Relaxed structures from a DFT study of interstitial H in amorphous Ga-Zn oxide (Ga:Zn = 1:1)

They can include metastable forms and reference structures, such as a clean host or a free molecule. Learned potentials proposed many of the starting structures, and made any amorphous part.

A periodic cell (Ga36HO90Zn36, charge -1), relaxed in HSE06:
163
Lattice="12.65 0 0 0 12.65 0 0 0 12.65" pbc="T T T"
O 5.376 3.422 0.101
O 7.121 9.981 0.071
O 7.794 6.964 0.204
Zn 10.731 0.038 0.421
O 9.918 9.106 0.385
O 0.07 9.354 0.442
O 5.365 0.483 0.579
Ga 6.556 8.285 0.581
O 11.14 6.476 0.681
Ga 9.198 3.06 0.812
Ga 3.947 4.239 0.922
Zn 1.961 9.185 0.926
Zn 6.375 11.548 0.942
Ga 3.474 12.132 0.934
O 4.508 10.588 1
O 10.62 1.872 1.108
Ga 6.088 2.054 1.126
O 2.548 3.019 1.111
Zn 9.47 7.379 1.133
O 1.206 5.932 1.279
O 1.763 11.157 1.36
O 7.817 2.197 1.736
Zn 11.294 9.506 1.724
O 9.575 4.474 1.903
Ga 12.133 5.672 1.994
O 11.43 11.594 1.971
O 4.023 5.633 2.071
O 0.53 1.187 2.397
O 6.172 8.312 2.38
Ga 0.543 11.96 2.421
O 3.276 0.39 2.525
Ga 2.277 1.89 2.538
Ga 11.664 2.294 2.503
Ga 2.427 6.465 2.534
O 2.481 8.277 2.487
O 5.222 2.514 2.748
O 12.37 3.967 2.747
Zn 5.527 6.573 2.927
O 6.322 11.878 2.969
O 9.097 7.185 3.055
Zn 5.183 10.016 3.107
O 6.766 5.109 3.241
Ga 8.617 5.353 3.157
Zn 5.035 0.605 3.323
Zn 10.234 11.347 3.445
Zn 8.45 1.906 3.621
O 11.921 6.58 3.621
O 8.802 10.152 3.647
Ga 10.807 8.128 3.683
Zn 7.752 8.523 3.918
Zn 1.875 9.531 3.855
Ga 6.021 3.603 4.016
O 9.014 0.158 4.124
O 10.659 2.235 4.095
O 0.928 11.201 4.051
O 2.247 2.559 4.224
O 2.027 5.683 4.161
Zn 1.02 3.998 4.254
Ga 7.601 11.409 4.296
O 3.689 10.163 4.414
O 4.738 6.835 4.725
O 6.427 9.861 4.69
Zn 10.93 4.128 4.819
O 9.204 4.767 4.778
O 7.261 2.675 4.978
Zn 0.546 6.659 5.144
O 4.387 0.744 5.198
O 4.623 3.807 5.238
O 11.131 11.691 5.205
Ga 10.603 0.855 5.367
Zn 3.536 5.424 5.365
O 1.781 8.284 5.4
Zn 3.766 8.472 5.408
Ga 3.556 2.351 5.497
O 7.59 7.42 5.528
O 10.731 8.447 5.571
O 12.537 4.476 5.709
Zn 3.487 11.614 5.651
Ga 0.33 11.829 5.671
O 12.485 1.048 6.018
Ga 5.981 6.901 6.125
O 7.319 11.988 6.112
Zn 8.491 5.863 6.156
Zn 5.765 0.38 6.507
Zn 6.238 9.981 6.55
Zn 10.748 10.192 6.453
O 1.949 12.307 6.58
O 9.602 1.248 6.856
Zn 7.201 3.255 6.881
O 6.639 5.33 7.008
O 4.907 8.141 7.014
O 2.62 2.512 7.125
O 12.621 6.917 7.102
Ga 10.85 7.436 7.129
Zn 0.993 8.66 7.126
O 0.136 10.492 7.087
O 4.82 11.262 7.119
Ga 1.218 1.268 7.233
O 3.174 5.591 7.241
O 9.934 5.913 7.362
Ga 8.586 12.436 7.381
Zn 12.647 4.939 7.547
O 6.063 1.881 7.616
O 9.466 10.884 7.653
O 7.11 9.411 8.135
Zn 3.475 7.278 8.183
Ga 3.004 4.064 8.272
Zn 10.086 2.277 8.467
O 10.396 8.577 8.483
O 2.165 8.595 8.627
Ga 1.071 11.293 8.565
O 8.502 3.498 8.672
O 0.555 0.481 8.799
O 11.382 3.817 8.809
Zn 5.984 5.359 8.817
Ga 8.811 9.506 8.823
O 1.304 4.272 8.857
Ga 4.438 11.122 8.893
Zn 9.82 5.03 9.029
O 7.907 0.176 9.057
Ga 6.352 1.127 9.257
O 4.531 4.182 9.264
O 2.726 11.601 9.256
Ga 6.127 8.534 9.434
O 5.022 6.992 9.53
O 10.519 0.988 9.785
O 5.1 12.602 9.777
O 0.367 10.28 9.942
O 4.955 9.786 10.027
Ga 0.059 3.768 10.108
Zn 11.288 9.426 10.07
O 7.757 8.154 10.189
Zn 3.337 0.465 10.394
Ga 12.195 0.782 10.383
O 7.117 5.241 10.422
Ga 1.473 8.651 10.366
O 9.501 10.328 10.384
O 6.359 2.447 10.521
Ga 7.842 3.531 10.453
Zn 9.214 12.437 10.463
O 9.872 6.125 10.642
O 3.213 2.355 10.671
Ga 4.702 3.342 10.93
O 2.406 7.093 10.924
O 12.332 7.946 10.87
O 0.328 2.285 11.092
Ga 8.146 6.618 11.083
Ga 4.167 6.706 11.193
O 12.644 5.08 11.351
Ga 11.456 6.461 11.52
O 9.059 3.247 11.695
O 2.362 9.671 11.71
O 12.142 12.292 11.78
O 3.646 5.024 11.863
Zn 4.301 9.721 11.873
Zn 1.661 5.721 12.046
Zn 1.045 11.194 11.987
O 2.512 0.128 12.137
Zn 1.955 2.058 12.128
Ga 8.87 10.265 12.179
O 5.032 7.894 12.267
H 12.433 8.745 12.388
O 9.011 12.095 12.373

A periodic cell (Ga36O90Zn36), relaxed in r2SCAN:
162
Lattice="12.65 0 0 0 12.65 0 0 0 12.65" pbc="T T T"
O 12.575 9.409 0.026
O 5.432 3.51 0.122
O 9.798 9.052 0.093
O 7.073 9.988 0.226
Zn 10.609 0.122 0.344
O 7.717 6.828 0.444
Ga 6.522 8.247 0.554
O 5.566 0.604 0.656
O 11.157 6.66 0.699
Ga 9.281 3.208 0.844
Zn 1.597 9.001 0.803
Ga 3.932 4.21 0.933
O 4.465 10.622 0.913
Zn 6.364 11.616 0.881
Ga 3.193 11.947 0.939
O 10.649 1.962 1.067
Ga 6.236 2.185 1.143
O 2.533 2.99 1.083
Zn 9.451 7.473 1.117
Zn 11.233 9.769 1.221
O 1.098 5.834 1.313
O 1.667 10.982 1.458
O 7.912 2.447 1.862
O 9.748 4.656 1.908
O 11.383 11.782 1.884
Ga 11.975 5.632 1.982
O 3.939 5.599 2.096
O 2.381 8.249 2.369
O 6.071 8.325 2.411
Ga 0.476 11.968 2.398
O 3.219 0.341 2.457
O 0.545 1.199 2.452
Ga 2.294 1.891 2.528
Ga 11.669 2.252 2.508
Ga 2.329 6.431 2.523
O 5.236 2.534 2.74
Zn 4.955 9.983 2.787
O 12.252 3.972 2.894
Zn 5.445 6.523 2.881
O 10.579 9.52 3.02
O 6.071 11.669 3.027
Zn 5.002 0.611 3.149
Ga 8.589 5.374 3.125
O 8.994 7.256 3.057
O 6.76 5.121 3.187
Zn 10.325 11.363 3.485
O 8.802 12.503 3.538
O 11.861 6.688 3.578
Zn 8.546 1.784 3.69
Zn 1.908 9.562 3.722
Ga 10.568 7.96 3.908
Zn 7.52 8.335 3.858
Ga 6.089 3.585 3.997
O 0.907 11.181 4.023
O 10.604 2.123 4.093
O 2.331 2.607 4.2
O 1.946 5.681 4.183
Zn 1.014 3.943 4.335
Ga 7.415 11.622 4.311
O 3.8 10.066 4.357
Zn 10.931 4.152 4.691
O 4.658 6.768 4.681
O 9.269 4.93 4.757
O 7.245 9.911 4.875
O 7.385 2.734 4.96
O 4.418 0.718 5.119
Zn 0.499 6.692 5.115
O 4.705 3.816 5.247
O 11.163 11.871 5.237
Zn 3.473 5.341 5.326
O 1.723 8.337 5.318
Zn 3.68 8.377 5.369
Ga 3.643 2.342 5.472
O 7.436 7.281 5.465
Ga 10.972 1.059 5.577
Zn 3.614 11.551 5.569
O 12.475 4.434 5.729
O 10.62 8.474 5.67
Ga 0.452 11.838 5.655
O 7.359 12.517 5.934
O 0.112 1.133 6.001
Ga 5.857 6.725 6.123
Zn 8.472 5.861 6.218
Zn 6.326 9.688 6.548
Zn 10.85 10.268 6.496
O 2.099 12.262 6.538
Zn 5.67 0.406 6.582
O 9.728 1.442 6.838
Zn 7.142 3.271 6.862
O 4.926 8.156 6.917
O 0.173 10.52 7.046
O 5.011 11.16 7.047
O 2.75 2.529 7.134
O 6.619 5.269 7.059
O 12.603 6.925 7.052
Zn 1.014 8.652 7.097
O 3.281 5.626 7.228
Ga 10.849 7.486 7.239
Ga 8.601 0.025 7.268
Ga 1.447 1.218 7.305
O 9.352 11.034 7.392
Zn 12.63 4.955 7.549
O 9.812 6.055 7.506
O 5.964 1.959 7.633
Zn 3.519 7.332 8.201
O 7.223 9.174 8.204
Ga 3.043 4.108 8.28
O 10.498 8.84 8.4
Zn 10.09 2.428 8.521
O 2.178 8.625 8.598
Ga 8.898 9.743 8.634
Ga 1.117 11.24 8.581
O 8.485 3.567 8.715
O 0.618 0.445 8.776
O 11.369 3.953 8.848
O 1.322 4.291 8.836
Ga 4.514 11.085 8.826
Zn 5.999 5.366 8.876
O 7.939 0.293 8.972
Ga 6.348 1.177 9.25
Zn 9.783 5.121 9.151
O 2.801 11.578 9.182
O 4.524 4.224 9.338
O 5.035 7.016 9.546
Ga 6.209 8.519 9.621
O 10.546 1.035 9.705
O 5.152 12.574 9.73
O 0.342 10.29 9.933
O 4.99 9.795 10.03
Ga 0.07 3.849 10.13
Ga 12.22 0.814 10.334
Ga 1.408 8.579 10.339
Zn 11.259 9.42 10.254
O 9.457 10.43 10.263
O 12.309 7.778 10.444
Zn 9.22 12.533 10.423
Zn 3.396 0.351 10.457
Ga 7.833 3.567 10.492
O 7.093 5.279 10.495
O 6.378 2.449 10.559
O 3.29 2.25 10.714
O 9.823 6.213 10.745
O 7.587 8.273 10.762
O 2.365 7.015 10.878
O 0.37 2.313 11.031
Ga 4.713 3.327 10.973
Ga 4.128 6.662 11.196
Ga 8.108 6.603 11.284
O 12.568 5.076 11.453
Ga 11.477 6.579 11.533
O 9.076 3.335 11.728
O 2.322 9.6 11.67
O 12.053 12.35 11.738
Zn 4.213 9.664 11.836
O 3.585 4.987 11.887
Zn 0.817 11.043 11.882
Ga 8.682 10.235 11.992
O 2.393 0.038 12.116
Zn 1.955 2.013 12.103
Zn 1.624 5.689 12.083
O 4.951 7.854 12.322
O 8.914 12.084 12.285
